Relaxed structures: I4/mcm Cr5B3(112) on Fdd2 Sr3As4(010)

2 cells of Cr5B3(112) on 2 of Sr3As4(010), with [11-1] along [001]; the film is strained by −2.7% and −3.9% in the plane and +1.6% along its normal. The learned potential PET-MAD placed the film on the substrate, for up to three pairs of terminations. DFT then relaxed up to 6 Å on each side of the interface, with the rest of the substrate held and the rest of the film rigid, and the same atoms of each slab alone.

The strained slab of I4/mcm Cr5B3(112) alone (48 B and 80 Cr atoms), relaxed in r2SCAN+rVV10:
128
Lattice="5.9836 0 0 0 14.8715 0 0 0 25.6" pbc="T T F"
B 0.94 0.13 6.936
B 0.94 5.879 6.936
B 0.94 7.566 6.936
B 0.94 13.315 6.936
Cr 5.065 6.722 7.111
Cr 5.065 14.158 7.111
B 3.919 1.096 7.228
B 3.919 4.913 7.228
B 3.92 8.532 7.228
B 3.92 12.349 7.228
Cr 2.803 6.722 7.353
Cr 2.803 14.158 7.353
B 1.467 3.005 7.694
B 1.467 10.44 7.694
Cr 5.83 1.72 7.897
Cr 5.83 4.289 7.898
Cr 5.83 9.156 7.897
Cr 5.83 11.725 7.898
Cr 3.607 3.005 8.171
Cr 3.607 10.44 8.17
Cr 2.088 1.169 8.382
Cr 2.088 4.84 8.382
Cr 2.088 8.605 8.382
Cr 2.088 12.276 8.382
Cr 0.57 6.722 8.956
Cr 0.57 14.158 8.956
Cr 4.297 0.548 9.263
Cr 4.297 5.462 9.263
Cr 4.297 7.983 9.263
Cr 4.297 12.897 9.263
B 2.62 6.723 9.397
B 2.62 14.158 9.397
Cr 1.294 3.004 9.914
Cr 1.294 10.44 9.914
B 0.2 1.142 10.076
B 3.166 2.123 10.062
B 3.166 3.886 10.062
B 0.2 4.867 10.076
B 0.2 8.578 10.076
B 3.166 9.558 10.062
B 3.166 11.322 10.062
B 0.2 12.303 10.076
Cr 5.057 3.005 10.246
Cr 5.057 10.44 10.246
B 3.702 6.722 10.83
B 3.702 14.158 10.83
Cr 2.066 0.574 10.944
Cr 2.066 5.435 10.943
Cr 2.066 8.01 10.944
Cr 2.066 12.871 10.943
Cr 5.772 6.722 11.235
Cr 5.772 14.158 11.235
Cr 4.311 1.153 11.624
Cr 4.311 4.856 11.624
Cr 4.311 8.588 11.624
Cr 4.311 12.292 11.624
Cr 2.842 3.004 12.025
Cr 2.842 10.44 12.025
Cr 0.547 1.732 12.263
Cr 0.549 4.276 12.261
Cr 0.547 9.168 12.263
Cr 0.549 11.712 12.261
B 4.891 3.005 12.445
B 4.891 10.44 12.445
Cr 3.559 6.722 12.989
Cr 3.559 14.158 12.989
B 5.433 0.169 13.162
B 2.441 1.149 13.162
B 2.442 4.859 13.161
B 5.433 5.84 13.162
B 5.433 7.605 13.162
B 2.441 8.585 13.162
B 2.442 12.295 13.161
B 5.433 13.276 13.162
Cr 1.324 6.722 13.333
Cr 1.324 14.158 13.333
B 5.969 3.005 13.862
B 5.969 10.441 13.862
Cr 4.326 1.733 14.052
Cr 4.326 4.276 14.052
Cr 4.326 9.169 14.052
Cr 4.326 11.712 14.052
Cr 2.037 3.005 14.294
Cr 2.037 10.44 14.294
Cr 0.578 1.144 14.676
Cr 0.578 4.867 14.675
Cr 0.578 8.58 14.676
Cr 0.578 12.302 14.675
Cr 5.066 6.723 15.082
Cr 5.066 14.159 15.082
Cr 2.796 0.547 15.338
Cr 2.795 5.463 15.339
Cr 2.796 7.983 15.338
Cr 2.795 12.899 15.339
B 1.154 6.723 15.513
B 1.154 14.159 15.513
Cr 5.795 3.006 15.993
Cr 5.795 10.442 15.993
B 4.678 1.151 16.187
B 1.688 2.116 16.219
B 1.69 3.893 16.219
B 4.676 4.858 16.19
B 4.678 8.587 16.187
B 1.688 9.552 16.219
B 1.69 11.329 16.219
B 4.676 12.293 16.19
Cr 3.548 3.004 16.399
Cr 3.548 10.439 16.399
Cr 0.553 0.587 17.059
Cr 0.553 5.423 17.056
B 2.194 6.723 17.054
Cr 0.553 8.022 17.059
Cr 0.553 12.859 17.056
B 2.194 14.159 17.054
Cr 4.31 6.722 17.301
Cr 4.31 14.157 17.301
Cr 2.897 4.858 17.75
Cr 2.897 12.293 17.75
Cr 2.893 1.155 17.75
Cr 2.893 8.59 17.75
Cr 1.247 3.007 18.066
Cr 1.247 10.443 18.066
Cr 5.077 1.838 18.245
Cr 5.078 4.17 18.245
Cr 5.077 9.274 18.245
Cr 5.078 11.605 18.245
B 3.333 3.005 18.598
B 3.333 10.44 18.598
